Relaxed structures: R-3m PdCoO2(01-15) on Im-3m W(100)

5 cells of PdCoO2(01-15) on 10 of W(100), with [5-501] along [03-1]; the film is strained by +0.3% and −1.6% in the plane and +0.9% along its normal. The learned potential PET-MAD placed the film on the substrate, for up to three pairs of terminations. DFT then relaxed up to 6 Å on each side of the interface, with the rest of the substrate held and the rest of the film rigid, and the same atoms of each slab alone.

The interface (30 Co, 60 O, 30 Pd and 80 W atoms), relaxed in r2SCAN+rVV10:
200
Lattice="3.1589 9.4765 0 -9.4765 3.1589 0 0 0 38.4" pbc="T T F"
W -4.732 1.579 7.458
W -1.573 1.579 7.458
W -7.891 4.738 7.458
W -4.732 4.738 7.458
W -1.573 4.738 7.458
W -7.891 7.897 7.458
W -4.732 7.897 7.458
W -1.573 7.897 7.458
W 1.586 7.897 7.458
W -4.732 11.056 7.458
W -9.474 3.159 8.853
W -6.315 3.159 8.853
W -3.156 3.159 8.853
W 0.002 3.159 8.853
W -6.315 6.318 8.853
W -3.156 6.318 8.853
W 0.002 6.318 8.853
W -6.315 9.477 8.853
W -3.156 9.477 8.853
W 0.002 9.477 8.853
W -4.738 1.58 10.504
W -1.579 1.579 10.504
W -7.897 4.738 10.504
W -4.738 4.738 10.504
W -1.579 4.738 10.504
W 1.58 4.738 10.504
W -4.738 7.897 10.504
W -1.579 7.897 10.504
W 1.58 7.897 10.504
W -4.738 11.056 10.504
W 0 0 12.047
W -6.318 3.159 12.047
W -3.159 3.159 12.047
W 0 3.159 12.047
W -6.318 6.318 12.047
W -3.159 6.318 12.047
W 0 6.318 12.047
W -6.318 9.476 12.047
W -3.159 9.477 12.047
W 0 9.476 12.047
W -4.741 1.584 13.619
W -1.578 1.589 13.632
W -7.917 4.732 13.626
W -4.74 4.737 13.623
W -1.572 4.748 13.64
W -7.897 7.891 13.624
W -4.735 7.893 13.632
W -1.585 7.892 13.63
W 1.578 7.9 13.626
W -4.745 11.061 13.636
W -0.01 0.011 15.249
W -6.35 3.152 15.203
W -3.126 3.176 15.195
W -6.334 6.282 15.191
W -3.137 6.317 15.227
W -0.02 6.327 15.226
W -6.292 9.478 15.184
W -3.171 9.483 15.177
W -0.016 9.486 15.192
W -0.004 3.178 15.25
W -4.762 1.599 16.717
W -4.743 4.724 16.697
W -7.822 7.943 16.71
W 1.559 7.882 16.712
W -1.623 1.594 16.785
W -7.968 4.712 16.784
W -4.727 7.868 16.785
W -1.57 7.903 16.797
W -4.783 11.052 16.825
W -1.51 4.796 16.88
W -3.151 9.499 18.216
W -3.203 3.333 18.295
W -6.318 6.037 18.379
W -6.231 9.291 18.436
W -0.123 9.699 18.427
W -5.915 3.066 18.483
W -3.628 6.294 18.539
W 0.256 6.634 18.573
W 2.643 9.127 18.626
Pd -0.792 2.417 19.127
W 0.986 4.184 19.093
Pd -8.056 4.217 19.42
Pd -1.908 7.781 19.594
Pd -1.5 4.985 19.707
Pd -4.56 10.995 19.654
O -0.793 9.943 20.339
O -5.303 2.998 20.385
O -6.479 5.6 20.449
Co -4.782 4.823 20.468
O -4.243 6.647 20.533
O 0.391 7.411 20.473
O -5.638 9.225 20.539
Co -3.522 2.25 20.558
Co 2.083 6.716 20.621
Co -6.036 7.391 20.575
O 2.655 8.546 20.636
Co 0.935 9.266 20.609
O -3.091 4.071 20.776
O -7.793 8.055 20.75
O -1.804 1.587 20.869
Pd -2.284 9.342 21.657
Pd -6.65 2.395 21.765
Pd 0.2 4.17 21.832
Pd -0.986 6.717 21.796
Pd -7.927 4.926 21.85
O -4.724 4.913 22.513
O -5.92 7.443 22.527
O -3.482 2.344 22.57
Co -4.204 6.716 22.643
O 0.986 9.285 22.584
O -7.203 9.976 22.564
Co -1.739 1.636 22.72
Co -3.016 4.159 22.688
Co 2.738 8.625 22.693
Co -5.472 9.259 22.669
O -2.492 5.977 22.838
O -3.726 8.556 22.799
O -4.989 11.09 22.835
O 0.034 0.975 22.857
O -1.29 3.443 22.862
Pd -0.46 8.6 23.745
Pd -4.882 1.651 23.753
Pd -6.117 4.201 23.75
Pd 0.83 6.091 23.755
Pd -7.371 6.741 23.753
O -4.143 6.767 24.534
O -5.396 9.295 24.544
O -1.605 1.712 24.607
O -2.882 4.239 24.582
O 2.82 8.667 24.566
Co 0.139 1.011 24.731
Co -1.139 3.53 24.733
Co -2.4 6.055 24.718
Co -3.654 8.587 24.706
Co -4.914 11.117 24.72
O 0.62 2.835 24.869
O -7.591 3.458 24.872
O -0.654 5.353 24.867
O -1.924 7.875 24.866
O -3.184 10.399 24.875
Pd -4.317 3.52 25.741
Pd -5.581 6.047 25.741
Pd 1.368 7.942 25.741
Pd -6.845 8.574 25.741
Pd 0.105 10.469 25.741
O 0.234 1.058 26.608
O -1.029 3.585 26.608
O -2.293 6.113 26.608
O -3.556 8.64 26.608
O -4.82 11.167 26.608
Co 0.713 2.877 26.759
Co -7.5 3.509 26.759
Co -0.551 5.404 26.759
Co -1.814 7.931 26.759
Co -3.078 10.458 26.759
O -5.766 2.795 26.892
O 1.183 4.69 26.892
O -7.03 5.322 26.892
O -0.08 7.217 26.892
O -1.344 9.745 26.892
Pd -2.478 2.86 27.751
Pd -3.741 5.387 27.751
Pd -5.005 7.914 27.751
Pd 1.945 9.809 27.751
Pd -6.268 10.441 27.751
O 0.808 2.926 28.652
O -7.405 3.558 28.652
O -0.455 5.454 28.652
O -1.719 7.981 28.652
O -2.982 10.508 28.652
Co -5.663 2.85 28.802
Co 1.286 4.745 28.802
Co -6.927 5.377 28.802
Co 0.023 7.272 28.802
Co -1.241 9.799 28.802
O -3.931 2.136 28.898
O -5.194 4.663 28.898
O 1.755 6.558 28.898
O -6.458 7.19 28.898
O 0.492 9.085 28.898
Pd -0.692 2.174 29.747
Pd -1.956 4.701 29.747
Pd -3.219 7.228 29.747
Pd -4.483 9.755 29.747
Pd -5.746 12.282 29.747
Co -3.743 2.232 30.715
O -5.481 2.942 30.662
Co -5.007 4.759 30.715
O 1.469 4.837 30.662
O -6.744 5.469 30.662
Co 1.943 6.654 30.715
Co -6.27 7.286 30.715
O 0.206 7.364 30.662
Co 0.679 9.181 30.715
O -1.058 9.891 30.662
O -2.07 1.487 30.94
O -3.334 4.014 30.94
O -4.598 6.541 30.94
O 2.352 8.436 30.94
O -5.861 9.068 30.94

The strained slab of R-3m PdCoO2(01-15) alone (30 Co, 60 O and 30 Pd atoms), relaxed in r2SCAN+rVV10:
120
Lattice="3.1589 9.4765 0 -9.4765 3.1589 0 0 0 25.6" pbc="T T F"
Pd -0.25 2.411 7.245
Pd -8.463 3.043 7.245
Pd -1.514 4.938 7.245
Pd -2.777 7.465 7.245
Pd -4.041 9.992 7.245
O -5.301 3.045 7.936
O -6.564 5.572 7.936
O 0.385 7.467 7.936
O -7.828 8.099 7.936
O -0.878 9.995 7.936
Co -3.624 2.304 8.138
Co -4.887 4.831 8.138
Co 2.062 6.726 8.138
Co -6.151 7.358 8.138
Co 0.799 9.253 8.138
O -1.853 1.61 8.201
O -3.117 4.137 8.201
O -4.38 6.664 8.201
O 2.569 8.559 8.201
O -5.644 9.191 8.201
Pd -6.682 2.354 9.152
Pd 0.267 4.249 9.152
Pd -7.946 4.881 9.152
Pd -0.996 6.776 9.152
Pd -2.26 9.304 9.152
O -3.442 2.395 9.977
O -4.706 4.922 9.977
O 2.244 6.817 9.977
O -5.97 7.449 9.977
O 0.98 9.344 9.977
Co -1.705 1.684 10.105
Co -2.969 4.211 10.105
Co -4.232 6.738 10.105
Co 2.717 8.633 10.105
Co -5.496 9.265 10.105
O 0.04 0.977 10.256
O -1.224 3.504 10.256
O -2.488 6.031 10.256
O -3.751 8.558 10.256
O -5.015 11.085 10.256
Pd -4.886 1.673 11.138
Pd -6.149 4.2 11.138
Pd 0.8 6.095 11.138
Pd -7.413 6.727 11.138
Pd -0.464 8.622 11.138
O -1.606 1.733 11.996
O -2.869 4.26 11.996
O -4.133 6.787 11.996
O 2.817 8.683 11.996
O -5.396 9.315 11.996
Co 0.135 1.024 12.139
Co -1.129 3.551 12.139
Co -2.392 6.078 12.139
Co -3.656 8.605 12.139
Co -4.92 11.132 12.139
O 0.613 2.843 12.282
O -7.6 3.475 12.282
O -0.65 5.37 12.282
O -1.914 7.897 12.282
O -3.177 10.424 12.282
Pd -4.317 3.536 13.157
Pd -5.581 6.063 13.157
Pd 1.368 7.958 13.157
Pd -6.845 8.59 13.157
Pd 0.105 10.485 13.157
O 0.234 1.074 14.023
O -1.029 3.601 14.023
O -2.293 6.129 14.023
O -3.556 8.656 14.023
O -4.82 11.183 14.023
Co 0.713 2.893 14.175
Co -7.5 3.524 14.175
Co -0.55 5.42 14.175
Co -1.814 7.947 14.175
Co -3.078 10.474 14.175
O -5.766 2.811 14.308
O 1.183 4.706 14.308
O -7.03 5.338 14.308
O -0.08 7.233 14.308
O -1.343 9.761 14.308
Pd -2.478 2.876 15.167
Pd -3.741 5.403 15.167
Pd -5.005 7.93 15.167
Pd 1.945 9.825 15.167
Pd -6.268 10.457 15.167
O 0.808 2.942 16.068
O -7.404 3.574 16.068
O -0.455 5.469 16.068
O -1.719 7.997 16.068
O -2.982 10.524 16.068
Co -5.663 2.866 16.218
Co 1.286 4.761 16.218
Co -6.927 5.393 16.218
Co 0.023 7.288 16.218
Co -1.241 9.815 16.218
O -3.931 2.152 16.313
O -5.194 4.679 16.313
O 1.755 6.574 16.313
O -6.458 7.206 16.313
O 0.492 9.101 16.313
Pd -0.692 2.19 17.163
Pd -1.955 4.717 17.163
Pd -3.219 7.244 17.163
Pd -4.482 9.771 17.163
Pd -5.746 12.298 17.163
Co -3.743 2.248 18.13
O -5.48 2.958 18.078
Co -5.007 4.775 18.13
O 1.469 4.853 18.078
O -6.744 5.485 18.078
Co 1.943 6.67 18.13
Co -6.27 7.302 18.13
O 0.206 7.38 18.078
Co 0.679 9.197 18.13
O -1.058 9.907 18.078
O -2.07 1.503 18.356
O -3.334 4.03 18.356
O -4.597 6.557 18.356
O 2.352 8.452 18.356
O -5.861 9.084 18.356

The interface (30 Co, 60 O, 30 Pd and 80 W atoms), relaxed in r2SCAN+rVV10:
200
Lattice="3.1589 9.4765 0 -9.4765 3.1589 0 0 0 38.4" pbc="T T F"
W -4.732 1.579 7.357
W -1.573 1.579 7.357
W -7.891 4.738 7.357
W -4.732 4.738 7.357
W -1.573 4.738 7.357
W -7.891 7.897 7.357
W -4.732 7.897 7.357
W -1.573 7.897 7.357
W 1.586 7.897 7.357
W -4.732 11.056 7.357
W -9.474 3.159 8.752
W -6.315 3.159 8.752
W -3.156 3.159 8.752
W 0.002 3.159 8.752
W -6.315 6.318 8.752
W -3.156 6.318 8.752
W 0.002 6.318 8.752
W -6.315 9.477 8.752
W -3.156 9.477 8.752
W 0.002 9.477 8.752
W -4.738 1.58 10.403
W -1.579 1.579 10.403
W -7.897 4.738 10.403
W -4.738 4.738 10.403
W -1.579 4.738 10.403
W 1.58 4.738 10.403
W -4.738 7.897 10.403
W -1.579 7.897 10.403
W 1.58 7.897 10.403
W -4.738 11.056 10.403
W 0 0 11.947
W -6.318 3.159 11.947
W -3.159 3.159 11.947
W 0 3.159 11.947
W -6.318 6.318 11.947
W -3.159 6.318 11.947
W 0 6.318 11.947
W -6.318 9.476 11.947
W -3.159 9.477 11.947
W 0 9.476 11.947
W -1.572 1.568 13.53
W -4.738 4.744 13.52
W -1.577 4.726 13.539
W -7.902 4.753 13.536
W -4.736 7.912 13.538
W -1.588 7.882 13.534
W -4.743 11.07 13.542
W -1.578 11.053 13.52
W 1.581 4.747 13.558
W 1.576 7.891 13.555
W -0.008 0.007 15.128
W -3.149 3.134 15.065
W -6.322 3.185 15.056
W 0.006 3.152 15.131
W -3.163 6.301 15.089
W -0.014 6.302 15.102
W -6.308 6.361 15.1
W -0.01 9.446 15.083
W -6.313 9.499 15.112
W -3.175 9.503 15.08
W -4.746 1.595 16.62
W -4.721 4.747 16.636
W -1.704 7.845 16.648
W -1.595 1.533 16.687
W -1.613 4.648 16.729
W -7.879 4.772 16.678
W 1.572 4.795 16.746
W -4.665 7.978 16.689
W 1.59 7.847 16.768
W -4.729 11.148 16.751
W -0.183 9.246 18.075
W -6.268 3.311 18.152
W -0.212 6.247 18.163
W -6.14 6.578 18.156
W -6.177 9.588 18.241
W -3.151 2.977 18.266
W -3.104 9.845 18.343
W 0.195 2.903 18.361
W -0.294 0.306 18.529
W -3.28 5.833 18.471
O -7.908 6.28 19.839
O -0.683 8.39 19.877
O -2.08 10.705 19.939
O 0.421 5.835 19.97
Co 1.054 7.636 19.973
Co -7.372 8.094 20.003
O -6.515 3.656 20.064
O -5.672 7.289 20.084
O 1.637 9.469 20.125
O -6.706 9.904 20.133
Co -0.261 10.218 20.143
O -2.972 2.552 20.216
Co -4.766 3.084 20.15
O -4.279 4.96 20.194
Co -6.129 5.445 20.17
Pd -2.263 7.538 20.958
Pd 0.213 2.426 21.109
Pd -1.021 5.051 21.118
Pd -3.522 10 21.119
Pd -7.989 3.01 21.163
O 1.021 7.595 21.935
O -7.226 8.17 21.954
O -4.655 3.171 22.092
Co -4.188 4.989 22.142
O -5.936 5.66 22.081
Co -5.483 7.464 22.103
Co 1.501 9.4 22.139
Co -6.739 9.988 22.102
O -0.221 10.135 22.079
Co -2.92 2.479 22.183
O -3.709 6.81 22.211
O -5.007 9.281 22.238
O -1.199 1.733 22.294
O -2.446 4.295 22.276
O -6.272 11.802 22.281
Pd 0.82 4.312 23.133
Pd -0.43 6.875 23.116
Pd -6.12 2.426 23.191
Pd -7.388 4.948 23.197
Pd -1.682 9.39 23.181
O -2.838 2.504 24.032
O -4.098 5.032 24.012
O -5.374 7.534 23.979
O 1.568 9.429 24.008
O -6.652 10.049 23.984
Co -3.621 6.847 24.133
Co -4.904 9.348 24.138
Co -1.106 1.777 24.167
Co -2.358 4.326 24.159
Co -6.171 11.869 24.155
O -0.625 3.597 24.298
O -8.855 4.212 24.302
O -1.878 6.144 24.288
O -3.159 8.657 24.291
O -4.433 11.163 24.294
Pd -4.299 1.763 25.163
Pd -5.562 4.29 25.163
Pd 1.387 6.185 25.163
Pd -6.826 6.817 25.163
Pd 0.124 8.712 25.163
O -1.011 1.828 26.037
O -2.275 4.355 26.037
O -3.538 6.882 26.037
O -4.802 9.409 26.037
O -6.066 11.937 26.037
Co -0.533 3.647 26.178
Co -8.745 4.279 26.178
Co -1.796 6.174 26.178
Co -3.06 8.701 26.178
Co -4.323 11.228 26.178
O -7.005 3.569 26.329
O -0.056 5.464 26.329
O -8.268 6.096 26.329
O -1.319 7.991 26.329
O -2.583 10.518 26.329
Pd -2.462 1.101 27.18
Pd -3.725 3.628 27.18
Pd -4.989 6.155 27.18
Pd 1.96 8.05 27.18
Pd -6.253 8.682 27.18
O -0.437 3.695 28.061
O -8.65 4.327 28.061
O -1.701 6.222 28.061
O -2.964 8.749 28.061
O -4.228 11.276 28.061
Co -6.909 3.618 28.22
Co 0.041 5.513 28.22
Co -8.172 6.145 28.22
Co -1.223 8.04 28.22
Co -2.486 10.567 28.22
O -5.166 2.909 28.354
O -6.429 5.436 28.354
O 0.52 7.332 28.354
O -7.693 7.963 28.354
O -0.744 9.859 28.354
Pd -0.674 0.418 29.163
Pd -1.937 2.945 29.163
Pd -3.201 5.472 29.163
Pd -4.464 7.999 29.163
Pd -5.728 10.526 29.163
O -6.757 3.695 30.123
O 0.193 5.59 30.123
O -8.02 6.222 30.123
O -1.071 8.117 30.123
O -2.334 10.645 30.123
Co -4.984 3.003 30.198
Co -6.248 5.53 30.198
Co 0.702 7.425 30.198
Co -7.511 8.057 30.198
Co -0.562 9.952 30.198
O -3.308 2.26 30.41
O -4.571 4.787 30.41
O -5.835 7.314 30.41
O 1.115 9.21 30.41
O -7.098 9.841 30.41
Pd -0.15 2.263 31.072
Pd -8.363 2.895 31.072
Pd -1.414 4.79 31.072
Pd -2.678 7.317 31.072
Pd -3.941 9.845 31.072

The strained slab of R-3m PdCoO2(01-15) alone (30 Co, 60 O and 30 Pd atoms), relaxed in r2SCAN+rVV10:
120
Lattice="3.1589 9.4765 0 -9.4765 3.1589 0 0 0 25.6" pbc="T T F"
O -6.536 3.835 7.271
O 0.414 5.731 7.271
O -7.8 6.362 7.27
O -0.85 8.257 7.27
O -2.114 10.785 7.27
O -3.109 2.389 7.53
Co -4.857 3.095 7.473
O -4.373 4.916 7.53
Co -6.121 5.622 7.473
O -5.636 7.444 7.53
Co 0.829 7.517 7.473
Co -7.384 8.149 7.473
O 1.313 9.339 7.53
O -6.9 9.97 7.53
Co -0.435 10.044 7.473
Pd 0.285 2.507 8.44
Pd -7.928 3.139 8.44
Pd -0.979 5.034 8.44
Pd -2.242 7.561 8.44
Pd -3.506 10.088 8.44
O -4.696 3.175 9.294
O -5.96 5.702 9.295
O 0.99 7.597 9.294
O -7.223 8.229 9.295
O -0.274 10.125 9.295
Co -2.959 2.465 9.392
Co -4.222 4.991 9.392
Co -5.486 7.518 9.392
Co 1.464 9.414 9.392
Co -6.749 10.046 9.392
O -1.215 1.757 9.544
O -2.478 4.284 9.544
O -3.742 6.811 9.544
O -5.005 9.338 9.544
O -6.268 11.866 9.544
Pd -6.139 2.453 10.436
Pd 0.81 4.348 10.436
Pd -7.403 4.98 10.436
Pd -0.453 6.875 10.436
Pd -1.717 9.403 10.436
O -2.854 2.516 11.299
O -4.118 5.043 11.299
O -5.382 7.57 11.299
O 1.568 9.466 11.299
O -6.645 10.097 11.299
Co -1.12 1.804 11.427
Co -2.384 4.331 11.427
Co -3.647 6.858 11.427
Co -4.91 9.385 11.427
Co -6.174 11.912 11.427
O -0.638 3.624 11.575
O -8.851 4.256 11.575
O -1.902 6.151 11.575
O -3.165 8.678 11.575
O -4.429 11.205 11.575
Pd -4.301 1.792 12.447
Pd -5.564 4.319 12.447
Pd 1.385 6.215 12.447
Pd -6.828 6.846 12.447
Pd 0.122 8.742 12.447
O -1.013 1.857 13.321
O -2.277 4.385 13.321
O -3.54 6.912 13.321
O -4.804 9.439 13.321
O -6.067 11.966 13.321
Co -0.534 3.676 13.462
Co -8.747 4.308 13.462
Co -1.798 6.203 13.462
Co -3.062 8.73 13.462
Co -4.325 11.257 13.462
O -7.007 3.598 13.613
O -0.057 5.493 13.613
O -8.27 6.125 13.613
O -1.321 8.02 13.613
O -2.584 10.547 13.613
Pd -2.464 1.13 14.464
Pd -3.727 3.657 14.464
Pd -4.991 6.184 14.464
Pd 1.959 8.08 14.464
Pd -6.255 8.711 14.464
O -0.439 3.724 15.345
O -8.652 4.356 15.345
O -1.702 6.252 15.345
O -2.966 8.779 15.345
O -4.23 11.306 15.345
Co -6.91 3.647 15.504
Co 0.039 5.543 15.504
Co -8.174 6.174 15.504
Co -1.224 8.07 15.504
Co -2.488 10.597 15.504
O -5.168 2.939 15.637
O -6.431 5.466 15.637
O 0.518 7.361 15.637
O -7.695 7.993 15.637
O -0.746 9.888 15.637
Pd -0.676 0.447 16.446
Pd -1.939 2.974 16.446
Pd -3.203 5.501 16.446
Pd -4.466 8.028 16.446
Pd -5.73 10.555 16.446
O -6.759 3.724 17.407
O 0.191 5.62 17.407
O -8.022 6.251 17.407
O -1.073 8.147 17.407
O -2.336 10.674 17.407
Co -4.986 3.032 17.482
Co -6.249 5.559 17.482
Co 0.7 7.454 17.482
Co -7.513 8.086 17.482
Co -0.563 9.981 17.482
O -3.309 2.289 17.694
O -4.573 4.816 17.694
O -5.837 7.344 17.694
O 1.113 9.239 17.694
O -7.1 9.871 17.694
Pd -0.152 2.293 18.356
Pd -8.365 2.924 18.356
Pd -1.416 4.82 18.356
Pd -2.679 7.347 18.356
Pd -3.943 9.874 18.356
